Relaxed structures from a DFT study of randomly placed interstitial O atoms in Al3Ti (I4/mmm); D022 structure, 6.2 per 100 lattice sites

They can include metastable forms, forms that only their symmetry keeps from distorting, and reference structures, such as a clean host or a free molecule. Many lattices were held, and may come from another functional. Learned potentials proposed many of the starting structures, and made any amorphous part.

A periodic cell (144 Al, 12 O and 48 Ti atoms), relaxed in PBEsol with the lattice free:
204
Lattice="-7.7005 7.685 -8.6821 3.8628 11.5408 8.6825 11.5435 3.8511 -8.6679" pbc="T T T"
Al 3.858 13.414 -15.199
Al 2.052 11.472 -15.065
Ti 1.971 9.642 -12.956
Ti 5.815 9.63 -13.01
Al 3.915 11.515 -12.954
Ti 5.858 13.365 -12.996
Ti 2.076 13.452 -12.971
Al 3.941 15.371 -12.899
Al 0.021 11.496 -12.831
Al 5.722 7.724 -10.885
Al 1.941 7.683 -10.811
Al 7.7 9.546 -10.812
Al 0.017 9.596 -10.776
Al 3.85 9.626 -10.823
Al 1.943 11.542 -10.816
Al 5.83 11.517 -10.835
Al -1.903 11.559 -10.829
Al 3.911 13.449 -10.828
Al 7.677 13.515 -10.79
Al 1.971 15.317 -10.807
Al 0.018 13.482 -10.697
Al 5.783 15.414 -10.701
O 7.48 5.606 -9.29
O 3.648 17.489 -9.263
Ti -7.548 7.677 -8.686
Ti -3.842 7.674 -8.713
Ti -0.002 7.672 -8.686
Ti 3.859 7.676 -8.67
Ti 7.714 7.697 -8.662
Al -5.719 9.592 -8.746
Al -1.919 9.606 -8.703
Al 1.931 9.592 -8.667
Al 5.791 9.626 -8.715
Ti 0.013 11.51 -8.66
Ti 3.849 11.509 -8.684
Ti 7.726 11.547 -8.693
Ti -3.823 11.56 -8.673
Al 5.75 13.441 -8.68
Al 5.7 5.695 -8.62
Al 9.642 9.579 -8.636
Al 1.944 13.419 -8.64
Ti 0.041 15.43 -8.62
Ti 3.864 15.363 -8.635
Ti 7.67 15.429 -8.62
Ti 7.68 19.262 -8.646
Al 9.683 5.699 -8.522
Al -1.818 13.467 -8.516
Al 5.77 17.36 -8.487
Al 5.911 21.265 -8.52
Al 5.807 7.692 -6.764
Al 7.687 13.471 -6.772
Al 1.971 15.43 -6.799
Al 7.752 5.668 -6.713
Al -1.937 7.665 -6.67
Al 1.902 7.689 -6.56
Al -3.795 9.566 -6.556
Al 7.77 9.665 -6.554
Al 5.731 11.461 -6.561
Al 9.665 11.569 -6.564
Al 5.682 3.775 -6.543
Al -3.837 5.746 -6.518
Al -0.024 5.743 -6.523
Al 3.808 5.773 -6.484
Al -5.738 7.693 -6.54
Al 9.649 7.691 -6.469
Al -0.036 9.623 -6.536
Al 3.832 9.582 -6.523
Al 11.479 9.653 -6.487
Al -1.941 11.543 -6.495
Al 1.92 11.524 -6.511
Al 0.018 13.432 -6.505
Al 3.879 13.409 -6.541
Al -1.868 15.401 -6.459
Al 5.708 15.404 -6.504
Al 9.65 15.421 -6.545
Al 9.633 19.212 -6.489
Al 7.791 21.147 -6.467
Al -3.766 13.526 -6.44
Al 7.702 17.3 -6.446
Al 5.812 19.278 -6.418
Al 3.92 21.225 -6.367
Al 3.961 17.372 -6.327
Al 1.957 19.254 -6.236
O 6.33 7.622 -5.038
O -5.732 11.586 -4.969
O 1.933 15.423 -4.976
O 7.71 5.519 -4.911
O 7.628 13.473 -4.914
Al -0.107 7.704 -4.595
Al -3.772 7.653 -4.467
Al -0.004 3.793 -4.351
Al 3.81 3.807 -4.383
Ti -1.922 5.646 -4.358
Ti 1.838 9.646 -4.353
Ti 5.793 9.612 -4.366
Al 3.831 11.482 -4.352
Al 11.553 11.593 -4.366
Ti 9.666 13.469 -4.418
Al 11.535 15.376 -4.38
Ti 5.773 1.937 -4.322
Ti 1.849 5.751 -4.342
Ti 5.7 5.769 -4.281
Al 3.721 7.732 -4.298
Ti 9.65 9.629 -4.327
Ti -2.006 9.745 -4.349
Al 7.657 11.542 -4.341
Al -0.04 11.561 -4.335
Ti 1.944 13.366 -4.316
Ti -1.912 13.48 -4.314
Ti 5.608 13.466 -4.348
Al -3.793 15.422 -4.282
Ti -1.865 17.288 -4.329
Ti 5.78 17.277 -4.276
Ti 9.59 17.275 -4.325
Ti 1.946 17.432 -4.281
Al 7.719 19.229 -4.3
Ti 13.491 9.76 -4.247
Al -3.901 11.602 -4.174
Al 0.062 15.388 -4.214
Al 3.788 15.407 -4.181
Al 7.652 15.355 -4.24
Al 3.918 19.282 -4.223
Al 7.846 7.673 -4.072
O -1.878 7.702 -3.74
Al 1.653 7.735 -2.51
Al 3.764 5.743 -2.426
Al 11.553 9.682 -2.397
Al 9.509 11.624 -2.392
Al 13.522 15.373 -2.449
Al 11.497 17.342 -2.431
Al 9.548 15.301 -2.258
Al 0.044 1.896 -2.224
Al 3.875 1.95 -2.186
Al -1.917 3.806 -2.167
Al 1.883 3.753 -2.247
Al 3.891 9.648 -2.229
Al -0.067 9.773 -2.185
Al 5.763 11.536 -2.198
Al 3.826 13.448 -2.151
Al 11.523 13.43 -2.207
Al 0.028 13.462 -2.152
Al -3.761 17.306 -2.191
Al 0.033 17.297 -2.155
Al -1.882 19.218 -2.187
Al 0.016 5.643 -2.134
Al 5.752 7.674 -2.066
Al 7.716 9.609 -2.118
Al 1.939 11.517 -2.145
Al -1.949 11.602 -2.128
Al 13.521 11.636 -2.146
Al 7.622 13.443 -2.06
Al -3.867 13.51 -2.126
Al -1.898 15.375 -2.129
Al 5.77 15.378 -2.127
Al 3.855 17.31 -2.135
Al 7.709 17.3 -2.128
Al 1.938 19.242 -2.143
Al 1.935 15.376 -2.035
Al -1.892 7.67 -1.907
O 3.316 5.841 -0.683
O 1.986 8.006 -0.743
O 13.425 15.517 -0.622
Al 9.539 13.369 -0.12
Ti -0.013 3.771 0.015
Ti -0.03 7.711 -0.013
Ti 3.903 7.702 0.031
Al 5.764 9.621 0.028
Al -1.89 9.678 -0.019
Al 9.575 9.672 -0.021
Ti 3.857 11.526 0.009
Ti 7.577 11.536 -0.008
Ti 0.023 11.572 0.006
Al -1.93 13.479 0.026
Al 1.945 13.45 0.032
Al 5.731 13.462 0.028
Ti 7.684 15.331 0.013
Ti 0.015 15.359 0.025
Ti 3.856 15.378 0.032
Al -1.87 17.274 0.016
Al 1.933 17.289 -0.002
Al 5.792 17.294 0.022
Al 1.934 9.685 0.073
Ti 11.729 11.794 0.079
Ti 11.438 15.149 0.054
Al 1.763 5.754 0.204
O 9.7 11.489 0.581
Al 1.962 3.766 1.892
Al 0.025 9.635 2.125
Al 3.844 9.61 2.174
Al 7.64 9.667 2.202
Al 5.76 11.542 2.182
Al 1.943 11.555 2.198
Al 7.642 13.443 2.209
Al 0.011 13.456 2.166
Al 3.852 13.457 2.185
Al 1.932 15.36 2.178
Al 5.764 15.37 2.179
Al 1.932 7.673 2.259
Ti 1.946 9.617 4.335
Al 3.907 11.524 4.298
Ti 5.778 13.444 4.324
Al -0.017 15.375 4.28
Al 7.683 11.568 4.398
Ti 1.933 13.454 4.36

A periodic cell (144 Al, 12 O and 48 Ti atoms), relaxed in PBEsol with the lattice free:
204
Lattice="13.4659 -1.9428 -4.3462 -1.9188 5.769 -12.9969 5.7615 13.5135 4.355" pbc="T T T"
Al 7.72 5.786 -15.152
Al 11.573 5.772 -15.187
Al 9.642 3.893 -15.14
Al 11.544 3.842 -13.062
Al 11.566 7.687 -13.064
Al 7.711 3.888 -12.973
Ti 1.934 5.76 -12.984
Ti 5.776 5.78 -12.978
Ti 9.634 5.78 -13.025
Al 3.843 7.659 -12.991
Al 7.704 7.655 -12.993
Ti 5.778 9.495 -12.992
Ti 9.586 9.605 -13.014
Ti 13.514 9.614 -13.019
Al 11.55 11.499 -12.99
Ti 13.46 13.394 -12.956
Al 15.338 15.444 -13.041
O 5.681 11.6 -12.405
O 13.418 15.425 -12.382
Al 11.511 5.759 -10.956
Al 13.499 7.669 -11.034
Al 11.565 1.919 -10.854
Al 9.638 3.832 -10.874
Al 9.62 7.664 -10.9
Al 11.579 9.593 -10.877
Al 9.6 11.507 -10.91
Al 13.477 11.588 -10.856
Al 1.928 3.847 -10.822
Al 5.784 3.841 -10.838
Al 3.86 5.749 -10.835
Al 7.699 5.748 -10.842
Al 0.001 5.774 -10.833
Al 1.941 7.664 -10.841
Al 5.775 7.67 -10.829
Al 0.068 9.614 -10.834
Al 3.849 9.556 -10.788
Al 7.679 9.581 -10.827
Al 2.018 11.572 -10.837
Al 11.481 13.445 -10.767
Al 15.409 13.466 -10.767
Al 17.273 15.443 -10.816
Al 9.683 15.509 -10.81
Al 7.772 13.55 -10.734
Al 11.538 17.44 -10.75
Al 3.823 13.608 -10.635
Al 5.82 15.462 -10.647
Al 5.777 11.615 -10.545
Al 13.456 15.44 -10.537
Al 13.421 5.789 -9.119
Al 9.627 9.51 -8.877
Al 13.505 9.634 -8.873
Al 9.615 5.724 -8.777
Ti 11.513 7.637 -8.76
Al 9.656 1.938 -8.686
Al 5.794 1.955 -8.652
Ti 3.857 3.826 -8.677
Ti 7.72 3.829 -8.68
Ti -0.001 3.858 -8.675
Ti 11.557 3.854 -8.727
Al 5.77 5.728 -8.712
Al 1.943 5.753 -8.721
Ti 7.689 7.646 -8.681
Ti 0.023 7.696 -8.73
Ti 3.854 7.662 -8.696
Al 1.972 9.626 -8.727
Al 5.764 9.588 -8.679
Ti 11.535 11.476 -8.679
Ti 3.884 11.579 -8.652
Ti 7.736 11.564 -8.664
Al 9.633 13.675 -8.72
Ti 15.378 15.438 -8.667
Ti 11.554 15.475 -8.659
Ti 15.375 11.556 -8.64
Al 1.945 13.491 -8.594
Al 13.431 13.481 -8.637
Al 17.282 13.519 -8.645
Ti 3.811 15.477 -8.58
Ti 7.685 15.492 -8.6
Al 5.751 17.392 -8.591
Al 9.623 17.379 -8.618
Al 5.801 13.553 -8.548
O 13.512 7.955 -8.089
O 13.535 3.536 -7.988
O 14.813 5.77 -7.991
O 9.672 12.055 -7.921
Al 7.764 9.606 -6.776
Al 13.406 11.474 -6.77
Al 0.015 5.783 -6.652
Al 9.613 7.536 -6.682
Al 3.856 5.715 -6.557
Al 11.562 5.76 -6.6
Al 5.766 7.605 -6.632
Al 2.006 7.707 -6.635
Al 11.504 1.827 -6.485
Al 3.856 1.924 -6.495
Al 7.715 1.928 -6.518
Al 1.91 3.839 -6.506
Al 5.773 3.82 -6.516
Al 9.673 3.826 -6.517
Al 7.685 5.714 -6.529
Al 11.342 9.597 -6.541
Al 3.929 9.669 -6.536
Al 15.513 9.657 -6.487
Al 1.948 11.551 -6.521
Al 5.837 11.602 -6.479
Al 17.278 11.644 -6.501
Al 3.861 13.509 -6.46
Al 15.367 13.532 -6.517
Al 11.594 13.639 -6.453
Al 9.617 15.448 -6.485
Al 13.492 15.462 -6.481
Al 7.634 13.644 -6.402
Al 5.726 15.492 -6.439
Al 13.493 7.738 -6.304
Al 13.454 3.804 -6.199
Al 9.619 11.667 -6.165
O 7.705 9.127 -5.03
O 13.346 11.501 -4.918
Al 3.976 7.695 -4.579
Al 11.267 7.764 -4.595
Al 11.533 3.721 -4.368
Al 0.019 3.777 -4.41
Al 7.706 3.786 -4.406
Ti 5.769 5.69 -4.359
Ti 9.612 5.672 -4.392
Ti 1.985 5.801 -4.387
Ti 2.041 9.611 -4.39
Ti 13.441 -1.936 -4.337
Al 7.688 0.038 -4.3
Al 11.567 0.018 -4.33
Ti 1.928 1.911 -4.329
Ti 5.77 1.922 -4.33
Ti 9.616 1.891 -4.325
Ti 13.507 1.897 -4.339
Al 3.837 3.811 -4.345
Ti 13.55 5.811 -4.347
Al 7.727 7.494 -4.299
Al 15.589 7.703 -4.341
Ti 13.556 9.519 -4.314
Ti 5.788 9.71 -4.322
Ti 9.58 9.75 -4.299
Ti 17.3 9.744 -4.328
Al 3.853 11.623 -4.347
Al 15.357 11.611 -4.25
Ti 17.288 13.501 -4.322
Ti 5.729 13.579 -4.313
Ti 9.662 13.559 -4.294
Ti 13.477 13.604 -4.306
Al 7.682 15.461 -4.278
Al 7.659 11.77 -4.205
Al 11.568 11.591 -4.137
O 11.605 5.441 -3.68
O 12.79 7.699 -3.652
Al 5.706 7.676 -2.507
Al 7.787 5.625 -2.344
Al 3.808 5.703 -2.25
Al 15.388 9.668 -2.271
Al 7.667 9.761 -2.319
Al 0.012 1.94 -2.169
Al 3.868 1.908 -2.151
Al 7.673 1.89 -2.156
Al 11.569 1.927 -2.179
Al 5.785 3.834 -2.156
Al 15.419 5.764 -2.154
Al 3.912 9.664 -2.183
Al 5.672 11.712 -2.198
Al 15.349 13.505 -2.153
Al 5.761 15.429 -2.171
Al 5.766 0.007 -2.144
Al 9.582 3.724 -2.102
Al 1.98 3.772 -2.103
Al 13.551 3.793 -2.122
Al 9.578 7.742 -2.135
Al 11.462 9.734 -2.089
Al 9.604 11.639 -2.067
Al 17.298 11.601 -2.121
Al 7.684 13.543 -2.11
Al 11.565 13.527 -2.13
Al 2.02 7.703 -1.957
Al 13.494 7.716 -1.957
Al 17.248 7.75 -2.021
Al 13.489 11.577 -2.004
Al 11.483 5.744 -1.892
O 5.989 7.287 -0.768
O 7.044 9.61 -0.65
Al 9.514 5.78 -0.073
Al 1.947 1.911 0.017
Ti 3.894 3.836 0.011
Al 5.782 5.633 -0.037
Al 2 5.753 0.048
Ti 3.94 7.681 0.031
Ti 11.537 7.731 -0.008
Al 13.462 9.683 -0.03
Ti 15.382 11.703 0.044
Al 5.767 13.532 0.046
Ti 7.757 7.903 0.143
Ti 7.687 11.562 0.056
Ti 11.579 11.646 0.069
Al 9.613 13.524 0.056
Al 9.753 9.739 0.163
Al 5.573 9.771 0.351
Al 5.767 11.634 2.232
Al 9.62 11.629 2.233
Al 7.689 13.532 2.209

A periodic cell (144 Al, 12 O and 48 Ti atoms), relaxed in PBEsol with the lattice free:
204
Lattice="-1.9444 -13.4038 -4.3148 13.5445 -1.9036 -4.3193 5.8174 -5.767 13.0221" pbc="T T T"
Al 9.678 -11.489 -6.48
Al 7.687 -13.356 -6.446
Al 11.653 -13.358 -6.417
Al 11.656 -9.624 -6.415
Al 9.68 -15.284 -6.201
O 3.831 -13.406 -4.906
Al 11.619 -3.758 -4.448
Al 7.674 -15.314 -4.307
Al 11.681 -15.302 -4.296
Ti -1.84 -13.389 -4.316
Ti 1.805 -13.403 -4.295
Ti 5.856 -13.378 -4.295
Ti 9.675 -13.396 -4.298
Al 7.761 -11.483 -4.31
Al 11.639 -11.498 -4.295
Ti 5.784 -9.636 -4.276
Ti 9.712 -9.586 -4.331
Al 7.756 -7.669 -4.317
Al 11.666 -7.636 -4.282
Ti 9.719 -5.693 -4.333
Ti 13.538 -5.679 -4.32
Al 3.839 -11.534 -4.174
O 11.617 -1.869 -3.732
Al 9.67 -15.313 -2.402
Al 5.81 -7.682 -2.437
Al 11.664 -17.23 -2.171
Al 7.701 -13.374 -2.173
Al 11.674 -13.393 -2.164
Al 9.699 -11.528 -2.162
Al 7.785 -9.616 -2.226
Al 11.623 -9.572 -2.187
Al 9.68 -7.629 -2.201
Al 13.543 -7.639 -2.168
Al 3.827 -5.72 -2.166
Al 7.765 -5.704 -2.208
Al 11.607 -5.689 -2.199
Al 7.774 -1.915 -2.202
Al 5.788 -15.292 -2.145
Al 13.569 -15.331 -2.126
Al -0.009 -13.4 -2.127
Al 1.928 -11.52 -2.123
Al 5.787 -11.482 -2.136
Al 13.559 -11.478 -2.146
Al 0.027 -9.601 -2.118
Al 3.808 -9.611 -2.139
Al 1.932 -7.67 -2.133
Al 5.809 -3.802 -2.131
Al 9.65 -3.814 -2.143
Al 13.591 -3.807 -2.135
Al 3.865 -13.4 -2.001
O 5.801 -7.682 -0.611
O 9.673 -15.332 -0.55
Al 9.669 -9.557 -0.165
Ti 7.837 -7.601 -0.062
Ti 11.586 -7.6 -0.087
Al 13.465 -5.689 -0.149
Ti 7.614 -15.355 0.031
Ti 0.032 -15.32 0.013
Al 5.799 -13.38 0.039
Al 13.59 -13.381 0.014
Ti 0.034 -11.497 0.032
Ti 3.878 -11.457 0.036
Ti 7.755 -11.492 0.005
Ti 11.599 -11.527 0.047
Al 1.92 -9.585 0.034
Al 13.523 -9.574 -0.047
Al 5.795 -9.536 0.042
Ti 0.017 -7.671 0.023
Ti 3.757 -7.633 0.026
Ti 15.399 -7.635 0.017
Al 1.898 -5.71 -0.005
Al 9.682 -5.668 -0.046
Ti 3.881 -3.809 -0.012
Ti 7.684 -3.816 -0.01
Ti 11.611 -3.784 -0.007
Al 1.933 -1.934 -0.012
Al 13.618 -17.175 0.093
Ti 3.904 -15.313 0.056
Ti 11.724 -15.314 0.05
Al 9.665 -13.471 0.123
Al 1.952 -13.414 0.058
Al 5.772 -5.743 0.06
Al 5.79 -1.88 0.115
Al 9.682 -17.181 0.162
Al 11.512 -9.515 1.857
Al 9.634 -11.44 1.969
Al 7.71 -9.416 1.989
Al 9.72 -7.579 2.047
Al 15.558 -13.393 2.072
Al 5.876 -11.466 2.101
Al 13.541 -7.477 2.085
Al 7.716 -5.714 2.067
Al 1.911 -3.81 2.075
Al 9.61 -3.829 2.131
Al 13.552 -19.153 2.212
Al 7.754 -17.203 2.224
Al 11.643 -17.197 2.22
Al 15.478 -17.242 2.186
Al 5.765 -15.361 2.218
Al 13.591 -15.283 2.228
Al 7.708 -13.495 2.157
Al 11.6 -13.461 2.175
Al 3.923 -13.359 2.21
Al 1.936 -11.49 2.166
Al 13.56 -11.548 2.194
Al 3.874 -9.576 2.162
Al 15.453 -9.543 2.174
Al 1.919 -7.651 2.166
Al 5.716 -7.59 2.183
Al 3.841 -5.695 2.157
Al 11.597 -5.631 2.152
Al 5.835 -3.816 2.173
Al 3.883 -1.914 2.183
Al 2.042 -15.24 2.267
Al 9.683 -15.328 2.363
Al 15.556 -5.688 2.485
O 12.563 -8.678 3.096
O 9.56 -11.402 3.867
Al 7.85 -7.457 4.024
Al 15.506 -11.594 4.243
Al 4.013 -3.826 4.223
Al 15.48 -19.167 4.28
Al 11.635 -19.121 4.338
Al 15.474 -15.317 4.303
Al 7.644 -11.627 4.278
Al 3.893 -11.472 4.253
Ti 1.965 -9.57 4.33
Ti 5.82 -9.434 4.299
Ti 9.548 -9.387 4.343
Al 15.459 -7.673 4.34
Al 3.743 -7.604 4.291
Al 11.686 -7.529 4.296
Ti 9.739 -5.696 4.345
Ti 17.381 -17.263 4.412
Ti 1.948 -17.242 4.357
Ti 5.787 -17.215 4.396
Ti 9.682 -17.229 4.422
Ti 13.588 -17.231 4.39
Al 7.731 -15.371 4.42
Al 11.621 -15.358 4.43
Al 3.869 -15.326 4.387
Ti 5.82 -13.503 4.377
Ti 9.642 -13.507 4.441
Ti 1.987 -13.372 4.361
Ti 13.426 -13.387 4.383
Al 11.531 -11.643 4.399
Ti 13.63 -9.731 4.439
Ti 17.379 -9.611 4.381
Ti 5.781 -5.792 4.369
Ti 13.584 -5.604 4.353
Al 7.706 -3.885 4.36
O 11.474 -9.887 4.874
O 15.453 -13.464 5.003
O 5.673 -11.419 4.998
O 7.716 -9.984 5.067
O 6.458 -7.706 5.133
O 2.395 -3.847 5.05
Al 9.678 -19.155 6.275
Al 17.404 -7.662 6.399
Al 7.692 -17.223 6.525
Al 11.641 -17.225 6.534
Al 13.538 -7.661 6.521
Al 5.767 -3.863 6.518
Al 3.859 -17.256 6.551
Al 9.667 -15.379 6.598
Al 13.542 -15.372 6.607
Al 5.782 -15.332 6.57
Al 3.833 -13.464 6.6
Al 7.746 -13.474 6.581
Al 11.631 -13.455 6.584
Al 17.471 -11.481 6.556
Al 15.488 -9.59 6.559
Al 3.831 -9.518 6.559
Al 9.668 -7.592 6.551
Al 3.928 -5.832 6.592
Al 7.793 -5.659 6.603
Al 11.633 -5.708 6.566
Al 13.557 -11.521 6.659
Al 11.563 -9.609 6.739
Al 15.543 -13.428 6.837
Al 9.69 -11.675 6.841
Al 5.795 -11.592 6.835
Al 5.855 -7.669 6.826
Al 7.907 -9.63 6.864
Al 5.795 -17.224 8.725
Ti 7.74 -15.404 8.727
Ti 7.728 -11.552 8.75
Ti 3.948 -11.54 8.699
Al 13.561 -9.594 8.722
Ti 7.761 -7.653 8.713
Ti 11.637 -7.657 8.693
Ti 15.409 -7.655 8.672
Al 5.822 -5.733 8.726
Al 9.662 -5.724 8.688
Al 5.811 -13.509 8.783
Al 9.639 -13.5 8.778
Ti 11.62 -11.52 8.75
Al 5.815 -9.595 8.75
Al 9.707 -9.59 8.847
Al 9.641 -7.686 10.831
Al 7.767 -5.738 10.849
Al 5.8 -11.526 10.889
Al 7.714 -9.59 10.875
Al 5.816 -7.639 10.862
